Relaxed structures: Pb(111) on N-ended Ti3AlN(001) (antiperovskite structure)

The metal film is strained to fit the substrate, and the learned potential PET-MAD placed it. DFT then relaxed the substrate's upper half and the film's two nearest planes, with the rest of the film rigid.

The interface (14 Al, 14 N, 44 Pb and 42 Ti atoms), relaxed in r2SCAN+rVV10:
114
Lattice="4.1047 4.1047 0 -16.4188 12.3141 0 0 0 28.9188" pbc="T T F"
Al 0 0.001 5.521
Ti -2.053 2.053 5.5
Ti 2.052 2.053 5.5
Al -4.104 4.105 5.521
Al 0 4.105 5.521
Ti -6.157 6.157 5.5
Ti -2.053 6.157 5.5
Al -8.209 8.21 5.521
Al -4.104 8.21 5.521
Ti -10.262 10.262 5.5
Ti -6.157 10.262 5.5
Al -12.314 12.315 5.521
Al -8.209 12.315 5.521
Ti -10.262 14.367 5.5
N -2.052 2.052 7.528
Ti 0 2.052 7.528
N 2.052 2.052 7.528
Ti -2.052 4.105 7.528
Ti 2.052 4.105 7.528
Ti -8.209 6.157 7.528
N -6.157 6.157 7.528
Ti -4.105 6.157 7.528
N -2.052 6.157 7.528
Ti 0 6.157 7.528
Ti -10.262 8.209 7.528
Ti -6.157 8.209 7.528
Ti -2.052 8.209 7.528
Ti -12.314 10.262 7.528
N -10.262 10.262 7.528
Ti -8.209 10.262 7.528
N -6.157 10.262 7.528
Ti -14.367 12.314 7.528
Ti -10.262 12.314 7.528
Ti -12.314 14.367 7.528
N -10.262 14.367 7.528
Ti -6.161 10.286 9.539
Al 0.001 0.004 9.564
Ti -2.071 2.092 9.561
Al -4.098 4.097 9.613
Al 0.006 4.11 9.567
Ti -6.105 6.086 9.573
Ti -2.057 6.171 9.599
Al -8.222 8.202 9.585
Al -4.1 8.205 9.603
Ti -10.332 10.304 9.577
Al -12.324 12.321 9.606
Al -8.223 12.321 9.605
Ti -14.333 14.346 9.56
Ti -10.245 14.36 9.596
N -2.043 2.037 11.622
N 2.036 2.059 11.622
N -6.108 6.141 11.635
Ti -6.222 8.221 11.58
Ti -8.216 10.153 11.624
N -10.292 10.314 11.642
N -6.141 10.3 11.583
Ti -0.021 2.328 11.695
Ti 2.332 4.082 11.692
N -2.018 6.145 11.671
Ti -4.085 10.18 11.711
N -10.285 14.398 11.668
Ti -2.369 4.09 11.835
Ti 0.028 5.825 11.77
Ti -10.429 8.238 11.751
Ti -14.711 12.341 11.76
Ti -12.334 14.046 11.828
Ti -4.066 6.456 11.858
Ti -1.653 8.215 11.941
Ti -12.326 10.678 11.933
Ti -9.949 12.357 11.856
Pb -8.257 8.15 13.886
Pb 0.147 3.912 14.033
Pb 3.906 4.244 14.031
Pb -4.718 8.547 14.103
Pb -7.891 11.655 14.154
Pb -3.612 3.105 14.331
Pb -13.331 12.789 14.317
Pb -5.854 5.546 14.558
Pb -2.485 6.147 14.555
Pb -10.905 10.539 14.562
Pb -10.299 13.909 14.552
Pb -7.869 8.439 16.987
Pb -0.065 0.625 17.12
Pb 0.721 3.933 17.112
Pb -4.56 9.267 17.228
Pb -7.035 11.74 17.252
Pb -2.534 3.148 17.36
Pb -13.155 13.782 17.36
Pb -5.261 5.993 17.605
Pb -1.781 6.597 17.638
Pb -13.802 10.424 17.625
Pb -10.31 11.043 17.609
Pb -1.84 1.416 20.294
Pb 1.519 2.163 20.294
Pb -4.452 4.028 20.294
Pb -1.093 4.775 20.294
Pb -7.064 6.641 20.294
Pb -3.705 7.387 20.294
Pb -9.676 9.253 20.294
Pb -6.318 9.999 20.294
Pb -12.288 11.865 20.294
Pb -8.93 12.611 20.294
Pb -11.542 15.223 20.294
Pb -0.472 2.785 23.154
Pb 2.887 3.531 23.154
Pb -3.084 5.397 23.154
Pb 0.275 6.143 23.154
Pb -9.054 7.262 23.154
Pb -5.696 8.009 23.154
Pb -2.337 8.755 23.154
Pb -11.666 9.875 23.154
Pb -8.308 10.621 23.154
Pb -14.278 12.487 23.154
Pb -10.92 13.233 23.154

The strained film alone (44 Pb atoms), relaxed in r2SCAN+rVV10:
44
Lattice="4.1047 4.1047 0 -16.4188 12.3141 0 0 0 28.9188" pbc="T T F"
Pb -0.667 2.586 14.708
Pb 2.648 3.341 14.726
Pb -3.358 5.193 14.71
Pb 0.086 5.917 14.696
Pb -9.289 7.018 14.689
Pb -5.965 7.809 14.707
Pb -2.598 8.538 14.697
Pb -11.91 9.638 14.71
Pb -8.554 10.389 14.705
Pb -14.524 12.311 14.694
Pb -11.149 13.002 14.703
Pb 0.013 0.685 17.448
Pb -2.606 3.299 17.416
Pb 0.763 4.041 17.428
Pb -5.222 5.904 17.415
Pb -1.853 6.638 17.388
Pb -7.813 8.523 17.404
Pb -4.456 9.268 17.405
Pb -13.792 10.382 17.387
Pb -10.43 11.117 17.418
Pb -7.065 11.878 17.407
Pb -13.039 13.736 17.402
Pb -1.84 1.416 20.294
Pb 1.519 2.163 20.294
Pb -4.452 4.028 20.294
Pb -1.093 4.775 20.294
Pb -7.064 6.641 20.294
Pb -3.705 7.387 20.294
Pb -9.676 9.253 20.294
Pb -6.318 9.999 20.294
Pb -12.288 11.865 20.294
Pb -8.93 12.611 20.294
Pb -11.542 15.223 20.294
Pb -0.472 2.785 23.154
Pb 2.887 3.531 23.154
Pb -3.084 5.397 23.154
Pb 0.275 6.143 23.154
Pb -9.054 7.262 23.154
Pb -5.696 8.009 23.154
Pb -2.337 8.755 23.154
Pb -11.666 9.875 23.154
Pb -8.308 10.621 23.154
Pb -14.278 12.487 23.154
Pb -10.92 13.233 23.154

The substrate's slab alone (14 Al, 14 N and 42 Ti atoms), relaxed in r2SCAN+rVV10:
70
Lattice="4.1047 4.1047 0 -16.4188 12.3141 0 0 0 28.9188" pbc="T T F"
Al 0 0.001 5.521
Ti -2.053 2.053 5.5
Ti 2.052 2.053 5.5
Al -4.104 4.105 5.521
Al 0 4.105 5.521
Ti -6.157 6.157 5.5
Ti -2.053 6.157 5.5
Al -8.209 8.21 5.521
Al -4.104 8.21 5.521
Ti -10.262 10.262 5.5
Ti -6.157 10.262 5.5
Al -12.314 12.315 5.521
Al -8.209 12.315 5.521
Ti -10.262 14.367 5.5
N -2.052 2.052 7.528
Ti 0 2.052 7.528
N 2.052 2.052 7.528
Ti -2.052 4.105 7.528
Ti 2.052 4.105 7.528
Ti -8.209 6.157 7.528
N -6.157 6.157 7.528
Ti -4.105 6.157 7.528
N -2.052 6.157 7.528
Ti 0 6.157 7.528
Ti -10.262 8.209 7.528
Ti -6.157 8.209 7.528
Ti -2.052 8.209 7.528
Ti -12.314 10.262 7.528
N -10.262 10.262 7.528
Ti -8.209 10.262 7.528
N -6.157 10.262 7.528
Ti -14.367 12.314 7.528
Ti -10.262 12.314 7.528
Ti -12.314 14.367 7.528
N -10.262 14.367 7.528
Al 0 0 9.595
Ti -2.053 2.052 9.571
Ti 2.052 2.052 9.571
Al -4.105 4.105 9.595
Al 0 4.105 9.595
Ti -6.157 6.157 9.571
Ti -2.053 6.157 9.571
Al -8.21 8.209 9.595
Al -4.105 8.209 9.595
Ti -10.262 10.262 9.571
Ti -6.157 10.262 9.571
Al -12.314 12.314 9.595
Al -8.21 12.314 9.595
Ti -10.262 14.366 9.571
Ti 0 2.052 11.46
Ti -2.053 4.104 11.459
Ti 2.052 4.104 11.459
Ti -8.21 6.157 11.46
Ti -4.105 6.157 11.46
Ti 0 6.157 11.46
Ti -10.262 8.209 11.459
Ti -6.158 8.209 11.459
Ti -2.053 8.209 11.459
Ti -12.315 10.261 11.46
Ti -8.21 10.261 11.46
Ti -14.367 12.314 11.459
Ti -10.262 12.314 11.459
Ti -12.315 14.366 11.46
N -2.053 2.052 11.779
N 2.052 2.052 11.779
N -6.157 6.157 11.779
N -2.053 6.157 11.779
N -10.262 10.261 11.779
N -6.157 10.261 11.779
N -10.262 14.366 11.779

The strained film alone (44 Pb atoms), relaxed in r2SCAN+rVV10:
44
Lattice="4.1047 4.1047 0 -16.4188 12.3141 0 0 0 28.9188" pbc="T T F"
Pb -0.569 2.784 14.001
Pb 2.79 3.53 14.002
Pb -3.181 5.396 14.001
Pb 0.178 6.142 14.001
Pb -9.151 7.262 14.002
Pb -5.793 8.008 14.001
Pb -2.435 8.755 14.001
Pb -11.764 9.874 14.002
Pb -8.405 10.62 14.002
Pb -14.376 12.486 14.002
Pb -11.017 13.232 14.002
Pb 0.159 0.891 16.706
Pb -2.453 3.503 16.706
Pb 0.905 4.249 16.706
Pb -5.065 6.115 16.706
Pb -1.706 6.861 16.706
Pb -7.677 8.727 16.706
Pb -4.319 9.473 16.706
Pb -13.648 10.593 16.706
Pb -10.289 11.339 16.706
Pb -6.931 12.085 16.706
Pb -12.901 13.951 16.706
Pb -1.694 1.645 19.554
Pb 1.664 2.391 19.554
Pb -4.306 4.257 19.554
Pb -0.948 5.003 19.554
Pb -6.918 6.869 19.554
Pb -3.56 7.615 19.554
Pb -9.53 9.481 19.554
Pb -6.172 10.227 19.554
Pb -12.142 12.093 19.554
Pb -8.784 12.839 19.554
Pb -11.396 15.451 19.554
Pb -0.326 3.013 22.414
Pb 3.033 3.759 22.414
Pb -6.296 4.879 22.414
Pb -2.938 5.625 22.414
Pb 0.421 6.371 22.414
Pb -8.908 7.491 22.414
Pb -5.55 8.237 22.414
Pb -11.52 10.103 22.414
Pb -8.162 10.849 22.414
Pb -14.133 12.715 22.414
Pb -10.774 13.461 22.414
